Relaxed point defects in CdMg3S4 (P-43m)

Each is one defect in a periodic cell, named by the atoms that it adds and removes. Nearby atoms may have rearranged, and its site needn't be the most stable one. Unless it was free, the lattice is the bulk crystal's, which may come from another functional.

One S vacancy (Cd6Mg18S23, charge -2), relaxed in r2SCAN:
47
Lattice="-5.7137 -5.7137 5.7137 -5.7137 5.7137 5.7137 -5.7137 0 -11.4275" pbc="T T T"
Mg -8.573 -0.104 -8.511
S -7.289 1.478 -7.136
S -9.921 -1.622 -7.039
Cd -5.691 0.025 -5.801
Cd -11.411 -0.048 -5.706
Mg -8.636 2.931 -5.71
Mg -8.534 -3.221 -5.404
Cd -11.444 -5.014 -5.02
S -7.123 -1.44 -4.306
S -9.96 1.459 -4.244
Mg -11.569 -3.052 -3.063
Mg -8.562 -0.05 -2.917
Mg -2.837 -0.027 -2.887
Mg -5.675 2.822 -2.872
Mg -11.427 2.904 -2.895
Mg -14.343 0.035 -2.753
S -9.978 -1.618 -1.625
S -9.883 4.385 -1.64
S -4.26 -1.505 -1.507
S -7.184 1.437 -1.498
S -12.816 1.471 -1.492
S -15.785 -1.302 -1.301
Mg -8.539 -2.88 -0.054
Cd -11.415 -0.103 -0.098
Mg -8.595 2.909 -0.112
Cd -5.675 0.014 -0.003
S -9.923 -4.258 1.429
S -7.169 -1.463 1.44
S -9.94 1.443 1.372
S -7.183 4.176 1.45
S -12.83 -1.526 1.45
S -4.248 1.454 1.537
Mg -14.242 0.307 2.477
Mg -8.574 -0.005 2.83
Mg -11.46 2.804 2.782
Mg -5.726 -2.877 2.893
Mg -5.665 2.932 2.956
S -7.214 -4.273 4.178
S -7.168 1.44 4.233
S -9.928 -1.502 4.259
S -12.844 1.433 4.255
Mg -8.493 -2.93 5.747
Cd -11.413 -0.023 5.741
Mg -8.56 2.839 5.712
S -7.269 -1.38 7.207
S -9.962 1.478 7.189
S -7.225 4.207 7.174

One S vacancy (Cd6Mg18S23, charge -1, atomic moments summing to 0.3 μB), relaxed in r2SCAN:
47
Lattice="-5.7137 -5.7137 5.7137 -5.7137 5.7137 5.7137 -5.7137 0 -11.4275" pbc="T T T"
Mg -8.59 -0.088 -8.523
S -7.257 1.454 -7.151
S -9.938 -1.597 -7.068
Cd -5.708 -0.01 -5.759
Cd -11.432 -0.037 -5.704
Mg -8.631 2.908 -5.731
Mg -8.574 -3.13 -5.55
Cd -11.187 -5.121 -5.117
S -7.172 -1.496 -4.292
S -9.967 1.46 -4.247
Mg -11.542 -3.039 -3.03
Mg -8.575 -0.046 -2.905
Mg -5.699 2.827 -2.877
Mg -11.434 2.908 -2.894
Mg -2.814 -0.002 -2.832
S -9.989 -1.619 -1.62
S -9.898 4.353 -1.598
S -7.171 -4.269 -1.507
S -4.252 -1.487 -1.487
S -7.189 1.435 -1.497
S -12.848 1.459 -1.507
S -15.774 -1.301 -1.304
Cd -11.404 -0.084 -0.104
Mg -8.571 2.903 -0.08
Mg -8.564 -2.888 -0.047
Cd -5.693 0.007 0.011
S -12.851 -1.507 1.428
S -7.184 -1.487 1.449
S -9.944 1.447 1.377
S -9.934 -4.274 1.451
S -1.45 -1.418 1.451
S -4.264 1.468 1.54
S -7.175 4.228 1.456
Mg -14.271 0.171 2.575
Mg -8.568 0.003 2.831
Mg -11.423 2.823 2.805
Mg -5.741 -2.891 2.898
Mg -5.686 2.942 2.953
S -9.954 -1.483 4.234
S -7.176 1.457 4.246
S -7.16 -4.283 4.29
Mg -8.565 -2.903 5.717
Cd -11.42 0.003 5.709
Mg -8.535 2.885 5.731
S -7.256 -1.439 7.191
S -9.961 1.487 7.177
Mg -8.63 0.004 8.631

One Mg vacancy (Cd6Mg17S24, charge -2), relaxed in r2SCAN:
47
Lattice="-5.7137 -5.7137 5.7137 -5.7137 5.7137 5.7137 -5.7137 0 -11.4275" pbc="T T T"
Mg -8.536 0.033 -8.523
S -7.204 1.492 -7.206
Cd -5.791 0.064 -5.794
Mg -8.538 2.828 -5.76
Mg -8.603 -2.885 -5.666
Cd -11.344 -5.649 -5.635
Cd -11.461 -0.062 -5.637
S -9.938 -4.22 -4.219
S -7.164 -1.453 -4.246
S -9.96 1.491 -4.249
Mg -5.738 -2.858 -2.868
Mg -14.239 -0.029 -2.873
Mg -2.856 -0.002 -2.857
Mg -11.428 2.864 -2.857
Mg -8.615 -0.029 -2.842
S -7.169 -4.256 -1.454
S -9.918 -1.461 -1.467
S -4.252 -1.478 -1.467
S -12.895 1.491 -1.464
S -7.176 1.481 -1.477
S -9.953 4.25 -1.463
Cd -11.391 -0.063 -0.082
Mg -8.613 -2.827 -0.036
Cd -5.732 0 0.001
Mg -8.585 2.855 -0.008
S -9.953 -4.266 1.465
S -12.892 -1.464 1.466
S -7.18 -1.479 1.483
S -1.472 -1.462 1.461
S -9.968 1.472 1.472
S -4.257 1.457 1.454
S -7.173 4.237 1.465
Mg -11.429 -2.858 2.822
Mg -14.317 0.034 2.809
Mg -5.712 -2.859 2.89
Mg -8.57 0.009 2.856
Mg -5.689 2.856 2.866
S -7.186 -4.266 4.249
S -9.957 -1.482 4.228
S -4.247 -1.466 4.246
S -7.174 1.472 4.24
Cd -11.405 -0.002 5.708
Mg -8.555 2.856 5.722
Mg -8.525 -2.828 5.751
S -7.22 -1.459 7.178
S -9.964 1.48 7.19
S -9.975 -1.454 9.958

One interstitial S atom (Cd6Mg18S25, charge -2), loosely relaxed in r2SCAN:
49
Lattice="-5.7137 -5.7137 5.7137 -5.7137 5.7137 5.7137 -5.7137 0 -11.4275" pbc="T T T"
Mg -8.51 -0.034 -8.53
S -7.138 1.61 -7.318
S -9.967 -1.462 -7.145
Cd -5.496 0.256 -5.971
Cd -11.422 0.02 -5.693
Mg -8.517 2.837 -5.675
Mg -8.617 -2.784 -5.441
S -10.278 -4.514 -4.558
S -6.903 -1.111 -4.539
S -12.831 -1.468 -4.211
S -9.933 1.439 -4.214
Mg -2.956 -0.022 -2.977
Mg -11.139 -2.796 -2.883
S -8.566 -2.848 -2.866
Mg -8.57 -0.223 -2.861
Mg -5.73 2.856 -2.882
Mg -6.002 -2.796 -2.837
Mg -11.416 2.856 -2.83
Mg -14.19 -0.022 -2.736
S -9.869 4.293 -1.577
S -4.316 -1.469 -1.505
S -7.211 1.437 -1.5
S -12.988 1.624 -1.379
S -10.232 -1.119 -1.181
Mg -8.523 -2.787 -0.275
Cd -5.721 0.02 -0.02
Mg -8.627 2.837 -0.038
Cd -11.639 0.246 0.247
S -9.869 -4.087 1.379
S -7.179 -1.46 1.431
S -4.197 1.409 1.464
S -7.21 4.102 1.536
S -12.986 -1.419 1.574
S -10.007 1.606 1.6
Mg -8.636 -0.033 2.819
Mg -5.718 -2.866 2.858
Mg -14.286 0.299 2.856
Mg -5.718 2.718 2.859
S -7.252 -4.312 4.126
S -4.221 4.099 4.178
S -9.867 -1.6 4.267
S -7.238 1.407 4.255
S -12.582 1.201 4.559
Cd -5.918 5.445 5.49
Mg -8.699 2.783 5.678
Mg -8.451 -2.929 5.752
Cd -11.23 -0.265 5.936
S -7.281 4.112 7.162
S -9.898 1.401 7.305

One interstitial S atom (Cd6Mg18S25, charge -1, atomic moments summing to 0.7 μB), loosely relaxed in r2SCAN:
49
Lattice="-5.7137 -5.7137 5.7137 -5.7137 5.7137 5.7137 -5.7137 0 -11.4275" pbc="T T T"
Mg -8.519 -0.035 -8.569
S -7.154 1.511 -7.235
Cd -5.578 0.098 -5.848
Cd -11.417 0.023 -5.722
Mg -8.532 2.836 -5.682
Mg -8.661 -2.791 -5.559
S -10.144 -4.505 -4.547
S -6.998 -1.316 -4.407
S -12.854 -1.466 -4.25
S -9.933 1.431 -4.227
Mg -2.881 -0.018 -2.959
Mg -11.352 -2.871 -2.908
Mg -5.807 -2.792 -2.803
Mg -8.592 -0.131 -2.817
Mg -14.22 -0.02 -2.795
Mg -11.405 2.841 -2.848
S -8.998 -2.671 -2.581
S -4.228 -1.448 -1.482
S -7.166 1.444 -1.509
S -9.901 4.255 -1.533
S -12.99 1.601 -1.427
S -10.189 -1.009 -1.065
Mg -8.543 -2.796 -0.137
Cd -5.696 0.011 -0.028
Mg -8.575 2.83 -0.049
Cd -11.739 0.327 0.326
S -9.9 -4.17 1.395
S -7.14 -1.473 1.432
S -4.183 1.417 1.438
S -7.167 4.156 1.47
S -12.991 -1.44 1.576
S -9.948 1.582 1.568
Mg -11.418 -2.858 2.819
Mg -5.689 -2.877 2.839
Mg -8.581 -0.036 2.807
Mg -5.701 2.745 2.811
Mg -14.339 0.207 2.889
S -7.19 -4.305 4.147
S -4.191 4.095 4.15
S -9.857 -1.579 4.22
S -4.254 -1.451 4.246
S -7.201 1.429 4.224
S -12.638 1.288 4.393
Cd -5.827 5.457 5.486
Mg -8.47 -2.925 5.708
Mg -8.618 2.799 5.685
Cd -11.253 -0.191 5.799
S -9.905 1.411 7.232
S -7.216 4.149 7.157

One interstitial Mg atom (Cd6Mg19S24, charge +1, atomic moments summing to 0.5 μB), relaxed in r2SCAN:
49
Lattice="-5.7137 -5.7137 5.7137 -5.7137 5.7137 5.7137 -5.7137 0 -11.4275" pbc="T T T"
S -7.136 1.408 -7.239
Mg -8.569 -2.612 -5.718
Cd -5.686 0.013 -5.695
Mg -8.568 2.605 -5.717
S -9.825 -4.251 -4.261
S -7.14 -1.414 -4.213
S -10.002 1.408 -4.196
Mg -11.416 -2.858 -2.869
Mg -2.894 0.013 -2.891
Mg -11.433 2.856 -2.853
Mg -5.709 -2.849 -2.838
Mg -8.543 0.004 -2.817
Mg -5.714 2.853 -2.844
S -15.523 -1.481 -1.481
S -9.894 -1.547 -1.519
S -4.256 -1.437 -1.479
S -13.03 1.471 -1.469
S -7.181 1.498 -1.458
S -7.15 -4.232 -1.422
S -9.992 4.18 -1.4
Mg -8.53 -2.845 0.033
Mg -14.276 -0.013 -0.003
Cd -11.226 -0.013 -0.001
Cd -5.71 0.015 -0.004
Cd -0.207 -0.011 -0.01
Mg -8.538 2.849 0.054
S -9.975 -4.203 1.454
S -13.046 -1.489 1.482
S -7.168 -1.434 1.473
S -9.909 1.503 1.539
S -4.246 1.5 1.457
S -7.167 4.262 1.492
Mg -5.718 -2.847 2.83
Mg -2.881 0.002 2.811
Mg -5.712 2.857 2.841
Mg -8.531 0.013 2.884
Mg -14.302 -0.009 3.095
S -7.233 -4.207 4.167
S -9.97 -1.454 4.215
S -4.286 -1.415 4.206
S -7.164 1.512 4.254
Mg -8.602 -2.865 5.657
Cd -11.426 -0.035 5.708
Cd -5.738 0.014 5.688
Mg -8.609 2.867 5.678
S -7.145 -1.533 7.109
S -9.993 1.481 7.13
S -7.242 4.167 7.226
Mg -8.549 -0.008 8.325

One interstitial Cd atom (Cd7Mg18S24, charge +1, atomic moments summing to 0.6 μB), relaxed in r2SCAN:
49
Lattice="-5.7137 -5.7137 5.7137 -5.7137 5.7137 5.7137 -5.7137 0 -11.4275" pbc="T T T"
S -7.218 1.475 -7.211
Mg -8.597 -2.834 -5.841
Cd -5.605 0.122 -5.842
Mg -8.59 2.851 -5.732
S -10.063 -4.36 -4.349
S -7.087 -1.36 -4.342
S -9.981 1.487 -4.265
Cd -8.57 -2.871 -2.859
Mg -11.558 -2.838 -2.889
Mg -2.854 -0.005 -2.859
Mg -8.572 0.133 -2.857
Mg -11.443 2.854 -2.872
Mg -5.702 2.853 -2.843
S -12.91 1.476 -1.487
S -9.959 4.194 -1.466
S -10.057 -1.365 -1.376
S -4.219 -1.445 -1.434
S -7.163 1.486 -1.448
Cd -5.698 0.015 0.007
Mg -8.554 2.851 0.019
Mg -8.547 -2.832 0.129
Cd -11.538 0.123 0.126
S -9.949 -4.238 1.487
S -12.897 -1.519 1.464
S -1.502 -1.492 1.486
S -7.151 -1.432 1.489
S -9.928 1.475 1.497
S -4.24 1.48 1.454
S -7.196 4.212 1.506
Mg -2.882 0.002 2.828
Mg -5.716 -2.859 2.856
Mg -14.285 -0.14 2.856
Mg -8.549 0.003 2.885
Mg -5.716 2.818 2.857
Mg -11.304 2.875 2.887
S -7.196 -4.242 4.212
S -9.928 -1.494 4.226
S -4.278 -1.435 4.223
S -4.234 4.212 4.206
S -7.191 1.48 4.26
S -12.798 1.353 4.352
Cd -5.843 5.567 5.578
Mg -8.563 -2.877 5.697
Cd -5.729 0.015 5.703
Mg -8.581 2.837 5.731
Cd -11.3 -0.148 5.846
S -7.211 -1.442 7.145
S -9.95 1.471 7.215
Mg -8.577 -0.005 8.571

S in place of one Mg atom (Cd6Mg17S25, charge +4), loosely relaxed in r2SCAN:
48
Lattice="-5.7137 -5.7137 5.7137 -5.7137 5.7137 5.7137 -5.7137 0 -11.4275" pbc="T T T"
S -6.892 1.697 -7.388
Mg -8.504 -2.69 -5.827
Mg -8.636 3.014 -5.627
Cd -5.48 -0.173 -5.522
S -9.927 1.457 -4.293
S -12.868 4.17 -4.264
S -7.167 -1.51 -4.24
S -12.609 -1.626 -4.073
S -10.286 -4.011 -4.046
Mg -8.486 0.052 -2.983
S -11.434 -2.83 -2.862
Mg -2.863 0.018 -2.87
Mg -11.431 2.793 -2.868
Mg -5.754 2.856 -2.757
Mg -14.374 0.044 -2.75
S -10.274 -1.632 -1.657
S -7.17 -4.227 -1.484
S -4.196 -1.462 -1.47
S -7.229 1.399 -1.459
S -9.999 4.167 -1.464
S -12.936 1.455 -1.438
Cd -5.698 -0.036 -0.037
Mg -8.558 2.802 0.016
Mg -8.492 -3.004 0.086
Cd -11.605 0.147 0.203
S -7.193 -1.481 1.405
S -10.012 -4.193 1.508
S -9.931 1.412 1.472
S -4.264 1.485 1.461
S -7.234 4.253 1.453
S -12.951 -1.437 1.551
Mg -2.887 -0.055 2.632
Mg -5.679 -2.855 2.744
Mg -5.802 2.827 2.804
Mg -8.572 -0.086 2.85
Mg -11.345 2.835 2.89
Mg -14.254 -0.07 3.073
S -4.196 -1.432 4.147
S -7.142 -4.194 4.184
S -7.216 1.413 4.233
S -4.265 4.195 4.219
S -9.952 -1.483 4.292
Cd -5.553 0.135 5.509
Cd -5.973 5.515 5.477
Mg -8.648 -2.998 5.619
Cd -11.445 -0.035 5.73
Mg -8.595 2.799 5.688
S -9.922 1.398 7.161

S in place of one Mg atom (Cd6Mg17S25, charge -2), relaxed in r2SCAN:
48
Lattice="-5.7137 -5.7137 5.7137 -5.7137 5.7137 5.7137 -5.7137 0 -11.4275" pbc="T T T"
Mg -8.494 -0.007 -8.588
S -9.834 -1.558 -7.227
S -7.247 1.378 -7.109
S -9.997 4.247 -7.13
Cd -10.994 0.237 -5.949
Mg -8.517 -2.967 -5.662
Cd -5.734 0.001 -5.739
Mg -8.478 2.89 -5.738
Cd -11.329 -5.647 -5.596
S -9.867 -4.261 -4.201
S -7.128 -1.515 -4.221
S -4.239 1.403 -4.192
S -9.822 1.533 -4.181
S -12.846 4.2 -4.247
S -12.903 -2.241 -3.514
Mg -14.177 -0.163 -2.842
Mg -8.562 -0.096 -2.803
Mg -2.855 -0.036 -2.779
Mg -11.405 2.824 -2.829
Mg -5.733 2.806 -2.85
S -12.833 1.395 -1.465
S -7.156 -4.276 -1.41
S -9.874 -1.513 -1.427
S -4.241 -1.532 -1.398
S -7.179 1.427 -1.432
S -9.929 4.208 -1.435
Mg -8.6 -2.881 0.027
Cd -11.306 -0.083 -0.032
Cd -5.769 -0.084 0.04
Mg -8.565 2.819 0.042
S -12.839 -1.459 1.497
S -9.927 1.433 1.535
S -4.313 1.386 1.48
S -7.19 4.264 1.473
S -7.199 -1.534 1.554
Mg -5.679 2.906 2.827
Mg -5.732 -2.903 2.947
Mg -14.275 0 2.857
Mg -11.421 2.812 2.896
Mg -8.562 -0.056 2.955
S -7.151 1.547 4.173
S -7.2 -4.28 4.33
S -9.999 -1.561 4.277
Cd -11.374 -0.006 5.739
Mg -8.541 2.775 5.788
Mg -8.518 -2.878 5.871
S -7.375 -0.72 6.415
S -9.98 1.444 7.28

S in place of one Mg atom (Cd6Mg17S25, charge -4), relaxed in r2SCAN:
48
Lattice="-5.7137 -5.7137 5.7137 -5.7137 5.7137 5.7137 -5.7137 0 -11.4275" pbc="T T T"
S -7.232 -1.559 -9.719
Mg -8.194 0.3 -8.531
S -9.838 -1.277 -7.271
S -7.186 1.498 -6.729
Mg -8.715 -2.872 -5.81
Cd -11.388 0.001 -5.741
Cd -5.758 -0.062 -5.521
Mg -8.582 2.967 -5.544
S -9.95 -4.83 -5.061
S -7.374 -1.579 -4.177
S -9.998 1.515 -4.157
S -4.197 1.391 -4.083
S -11.002 -4.27 -3.301
Mg -5.862 -2.899 -2.816
Mg -8.702 -0.042 -2.764
Mg -5.725 2.849 -2.826
Mg -11.446 2.85 -2.739
Mg -2.609 -0.076 -2.626
S -15.33 -1.604 -1.67
S -7.361 -4.249 -1.457
S -4.382 -1.475 -1.528
S -7.205 1.452 -1.468
S -12.885 1.467 -1.401
S -9.988 -1.385 -1.287
S -10.009 4.179 -1.302
Cd -5.63 0.09 0.012
Mg -8.581 2.798 0.044
Mg -8.684 -2.841 0.063
Cd -11.518 -0.058 0.1
S -7.156 4.25 1.344
S -7.165 -1.392 1.383
S -4.168 1.544 1.454
S -10.008 1.483 1.556
S -12.972 -1.381 1.716
Mg -5.601 -2.665 2.796
Mg -8.562 -0.039 2.855
Mg -14.699 0.123 2.868
Mg -5.714 2.991 2.914
S -7.196 -3.832 4.115
S -10.026 -1.401 4.247
S -7.151 1.422 4.158
Cd -6.28 5.082 4.997
Mg -8.371 3.081 5.55
Mg -8.497 -2.67 5.746
Cd -11.451 0.129 5.688
S -7.141 -1.307 7.131
S -9.915 1.602 7.069
Mg -8.495 0.092 8.469

S in place of one Mg atom (Cd6Mg17S25, charge +3, atomic moments summing to 0.7 μB), loosely relaxed in r2SCAN:
48
Lattice="-5.7137 -5.7137 5.7137 -5.7137 5.7137 5.7137 -5.7137 0 -11.4275" pbc="T T T"
S -6.974 1.567 -7.297
Mg -8.55 -2.745 -5.782
Mg -8.596 2.953 -5.667
Cd -5.555 -0.119 -5.584
S -9.934 1.456 -4.287
S -12.874 4.188 -4.264
S -12.743 -1.54 -4.202
S -7.184 -1.495 -4.247
S -10.195 -4.106 -4.098
S -11.432 -2.851 -2.859
Mg -8.527 0.025 -2.939
Mg -2.861 0.005 -2.866
Mg -11.433 2.807 -2.864
Mg -14.334 0.023 -2.803
Mg -5.754 2.854 -2.781
S -10.139 -1.583 -1.563
S -7.185 -4.232 -1.483
S -4.218 -1.469 -1.477
S -7.225 1.408 -1.457
S -9.989 4.183 -1.462
S -12.937 1.456 -1.441
Cd -5.694 -0.025 -0.024
Mg -8.561 2.815 0.018
Mg -8.526 -2.964 0.059
Cd -11.551 0.081 0.124
S -7.192 -1.478 1.415
S -10.002 -4.211 1.504
S -12.947 -1.443 1.526
S -9.95 1.417 1.462
S -4.246 1.482 1.464
S -7.214 4.247 1.459
Mg -2.861 -0.033 2.7
Mg -5.684 -2.857 2.765
Mg -8.574 -0.065 2.848
Mg -5.765 2.84 2.822
Mg -11.377 2.839 2.872
Mg -14.282 -0.044 3.011
S -7.149 -4.209 4.195
S -4.206 -1.44 4.169
S -7.201 1.426 4.228
S -4.246 4.22 4.233
S -9.957 -1.481 4.277
Mg -8.615 -2.951 5.645
Cd -5.608 0.082 5.571
Cd -5.891 5.583 5.555
Cd -11.447 -0.026 5.717
Mg -8.586 2.816 5.683
S -9.929 1.414 7.154

S in place of one Mg atom (Cd6Mg17S25, charge +1, atomic moments summing to 0.6 μB), loosely relaxed in r2SCAN:
48
Lattice="-5.7137 -5.7137 5.7137 -5.7137 5.7137 5.7137 -5.7137 0 -11.4275" pbc="T T T"
S -9.913 4.206 -7.2
S -7.315 1.37 -7.037
Mg -8.494 -2.735 -5.773
Cd -11.232 0.117 -5.838
Cd -5.72 0.007 -5.626
Mg -8.574 2.89 -5.621
S -10.117 -4.131 -4.364
S -12.726 -1.598 -4.393
S -7.193 -1.479 -4.181
S -9.958 1.478 -4.179
S -12.876 4.238 -4.244
S -11.588 -3.003 -3.248
Mg -2.903 -0.022 -2.88
Mg -5.711 -2.865 -2.806
Mg -14.227 -0.029 -2.803
Mg -8.56 0.009 -2.79
Mg -11.438 2.863 -2.816
S -7.207 -4.22 -1.419
S -4.237 -1.475 -1.435
S -9.908 -1.399 -1.363
S -12.893 1.454 -1.428
S -7.18 1.507 -1.443
S -10.004 4.27 -1.426
Cd -5.728 0.004 -0.007
Mg -8.588 2.863 0.019
Mg -8.587 -2.838 0.063
Cd -11.398 0.008 0.064
S -9.998 -4.209 1.519
S -7.146 -1.469 1.489
S -12.972 -1.359 1.531
S -9.949 1.49 1.517
S -4.228 1.476 1.453
S -7.191 4.248 1.474
Mg -5.676 -2.91 2.791
Mg -2.854 -0.001 2.824
Mg -5.713 2.853 2.823
Mg -11.472 -2.797 2.875
Mg -8.543 0.001 2.854
Mg -14.339 0.054 2.975
S -7.171 -4.274 4.169
S -4.232 -1.498 4.178
S -9.949 -1.442 4.247
S -7.153 1.468 4.254
Mg -8.628 -2.965 5.588
Cd -5.805 5.598 5.573
Cd -11.444 -0.012 5.718
Mg -8.557 2.842 5.72
S -9.878 1.38 7.177

S in place of one Mg atom (Cd6Mg17S25, charge -1, atomic moments summing to 0.6 μB), loosely relaxed in r2SCAN:
48
Lattice="-5.7137 -5.7137 5.7137 -5.7137 5.7137 5.7137 -5.7137 0 -11.4275" pbc="T T T"
Mg -8.554 -0.035 -8.562
S -9.949 -1.525 -7.163
S -7.263 1.346 -7.1
Cd -11.222 0.157 -5.808
Cd -5.693 -0.007 -5.709
Mg -8.483 2.869 -5.701
Mg -8.548 -2.875 -5.628
S -9.862 -4.322 -4.253
S -12.868 4.227 -4.252
S -7.145 -1.464 -4.202
S -9.895 1.522 -4.197
S -12.387 -2.778 -3.626
Mg -2.854 -0.014 -2.851
Mg -5.69 2.84 -2.852
Mg -8.568 -0.033 -2.794
Mg -11.405 2.876 -2.828
Mg -14.338 0.151 -2.732
S -15.622 -1.498 -1.488
S -9.898 -1.469 -1.455
S -4.246 -1.473 -1.451
S -7.166 1.481 -1.452
S -7.144 -4.272 -1.42
S -12.837 1.502 -1.407
S -9.918 4.226 -1.434
Mg -8.596 -2.842 -0.022
Cd -11.316 -0.062 -0.027
Cd -17.047 0 0.044
Cd -5.761 -0.032 0.002
Mg -8.56 2.829 0.036
S -9.937 -4.263 1.485
S -12.834 -1.459 1.492
S -7.198 -1.484 1.5
S -4.294 1.403 1.497
S -9.939 1.46 1.524
S -7.167 4.245 1.476
Mg -5.7 2.866 2.848
Mg -5.754 -2.86 2.886
Mg -14.251 -0.008 2.876
Mg -8.576 -0.034 2.903
Mg -11.431 2.834 2.886
S -7.175 1.495 4.24
S -7.154 -4.309 4.256
S -9.925 -1.55 4.281
Cd -11.375 -0.044 5.711
Mg -8.562 2.868 5.728
Mg -8.503 -2.988 5.809
S -7.44 -1.045 6.886
S -9.985 1.512 7.194

S in place of one Mg atom (Cd6Mg17S25, charge -3, atomic moments summing to 0.4 μB), loosely relaxed in r2SCAN:
48
Lattice="-5.7137 -5.7137 5.7137 -5.7137 5.7137 5.7137 -5.7137 0 -11.4275" pbc="T T T"
Mg -8.188 0.268 -8.572
S -9.839 -1.277 -7.297
S -7.221 1.512 -6.784
Mg -8.656 -2.795 -5.807
Cd -11.379 0.011 -5.735
Cd -5.777 -0.036 -5.563
Mg -8.588 2.969 -5.551
S -9.886 -4.72 -4.995
S -7.336 -1.532 -4.157
S -9.995 1.518 -4.169
S -12.916 4.164 -4.152
S -4.227 1.424 -4.118
S -11.045 -4.296 -3.251
Mg -5.839 -2.885 -2.808
Mg -8.692 -0.012 -2.751
Mg -11.443 2.859 -2.771
Mg -5.744 2.872 -2.832
Mg -2.722 -0.026 -2.732
S -15.448 -1.594 -1.653
S -4.317 -1.478 -1.502
S -7.341 -4.236 -1.44
S -12.909 1.486 -1.437
S -7.193 1.47 -1.441
S -9.995 -1.37 -1.309
S -10.016 4.176 -1.302
Mg -8.687 -2.81 0.048
Cd -5.666 0.043 0.011
Cd -11.521 -0.036 0.079
Mg -8.589 2.806 0.065
S -7.17 -1.414 1.441
S -4.143 1.496 1.416
S -7.155 4.242 1.417
S -10.015 1.485 1.559
S -12.984 -1.364 1.696
Mg -5.61 -2.708 2.827
Mg -5.656 2.874 2.821
Mg -8.569 -0.002 2.865
Mg -14.684 0.135 2.903
S -7.182 -3.982 4.141
S -10.001 -1.417 4.246
S -7.143 1.472 4.175
Cd -6.104 5.253 5.149
Mg -8.486 2.939 5.628
Mg -8.491 -2.705 5.73
Cd -11.47 0.078 5.679
S -7.139 -1.34 7.111
S -9.949 1.541 7.11
Mg -8.49 0.046 8.473

S in place of one Cd atom (Cd5Mg18S25, charge +4), loosely relaxed in r2SCAN:
48
Lattice="-5.7137 -5.7137 5.7137 -5.7137 5.7137 5.7137 -5.7137 0 -11.4275" pbc="T T T"
S -7.228 1.507 -7.107
Mg -8.438 -2.78 -5.88
S -11.411 -5.679 -5.723
Cd -5.744 0.009 -5.605
Mg -8.488 2.808 -5.502
S -10.222 -4.487 -4.527
S -9.968 1.411 -4.262
S -12.928 -1.464 -4.208
S -7.238 -1.526 -4.246
Mg -2.982 -0.158 -2.96
Mg -14.176 0.187 -2.958
Mg -8.563 -0.035 -2.839
Mg -11.208 2.794 -2.774
Mg -5.71 2.831 -2.826
Mg -11.567 -2.777 -2.732
S -7.204 -4.248 -1.519
S -9.936 -1.546 -1.506
S -4.326 -1.428 -1.451
S -12.804 1.492 -1.513
S -7.227 1.482 -1.477
S -9.989 4.313 -1.417
Mg -8.572 -2.915 0
Cd -11.293 -0.003 -0.01
Cd -5.849 0 0.012
Mg -8.573 2.87 0.003
S -1.182 -1.148 1.165
S -7.155 4.315 1.416
S -9.941 -4.247 1.518
S -7.199 -1.552 1.506
S -12.817 -1.428 1.452
S -9.92 1.481 1.48
S -4.33 1.497 1.501
Mg -5.564 -2.785 2.726
Mg -8.574 -0.036 2.831
Mg -11.438 2.833 2.826
Mg -5.92 2.805 2.772
Mg -14.161 -0.16 2.96
Mg -2.971 0.202 2.962
S -9.905 -1.523 4.237
S -4.207 -1.463 4.197
S -7.165 1.41 4.251
S -6.907 -4.496 4.516
Mg -8.663 2.788 5.484
Cd -11.401 0.004 5.601
Cd -5.712 -0.041 5.711
Mg -8.697 -2.777 5.865
S -9.909 1.498 7.101
S -10.221 -1.173 10.219

S in place of one Cd atom (Cd5Mg18S25, charge +3, atomic moments summing to 0.7 μB), loosely relaxed in r2SCAN:
48
Lattice="-5.7137 -5.7137 5.7137 -5.7137 5.7137 5.7137 -5.7137 0 -11.4275" pbc="T T T"
Mg -8.652 0.179 -8.487
S -7.165 1.454 -7.112
Mg -8.503 -2.807 -5.849
Cd -5.72 -0.025 -5.585
Mg -8.5 2.831 -5.618
S -10.29 -4.398 -4.432
S -9.956 1.461 -4.261
S -7.254 -1.537 -4.237
Mg -2.928 -0.125 -2.892
Mg -8.581 -0.016 -2.848
Mg -11.263 2.834 -2.801
Mg -5.722 2.847 -2.829
Mg -11.56 -2.778 -2.748
S -15.493 -1.603 -1.642
S -7.23 -4.251 -1.512
S -9.952 -1.518 -1.491
S -4.318 -1.456 -1.46
S -12.843 1.51 -1.528
S -7.217 1.469 -1.471
S -9.975 4.285 -1.408
Mg -8.594 -2.904 0.009
Cd -11.355 0.018 -0.021
Cd -5.838 -0.036 0.005
Mg -8.554 2.861 0.021
S -1.296 -1.105 1.286
S -7.153 4.307 1.446
S -9.934 -4.258 1.545
S -7.207 -1.556 1.52
S -12.848 -1.432 1.451
S -9.938 1.473 1.471
S -4.31 1.453 1.453
Mg -5.597 -2.811 2.786
Mg -8.574 -0.015 2.845
Mg -11.447 2.821 2.832
Mg -5.799 2.832 2.788
Mg -14.215 -0.134 2.927
S -9.933 -1.489 4.244
S -4.216 -1.446 4.205
S -7.167 1.459 4.233
S -7.016 -4.39 4.572
Mg -8.625 2.828 5.546
Cd -11.416 0.03 5.643
Cd -5.696 0.023 5.691
S -5.803 -5.605 5.796
Mg -8.687 -2.77 5.846
S -9.907 1.512 7.128
S -7.161 -1.457 7.162
Mg -8.484 0.093 8.48
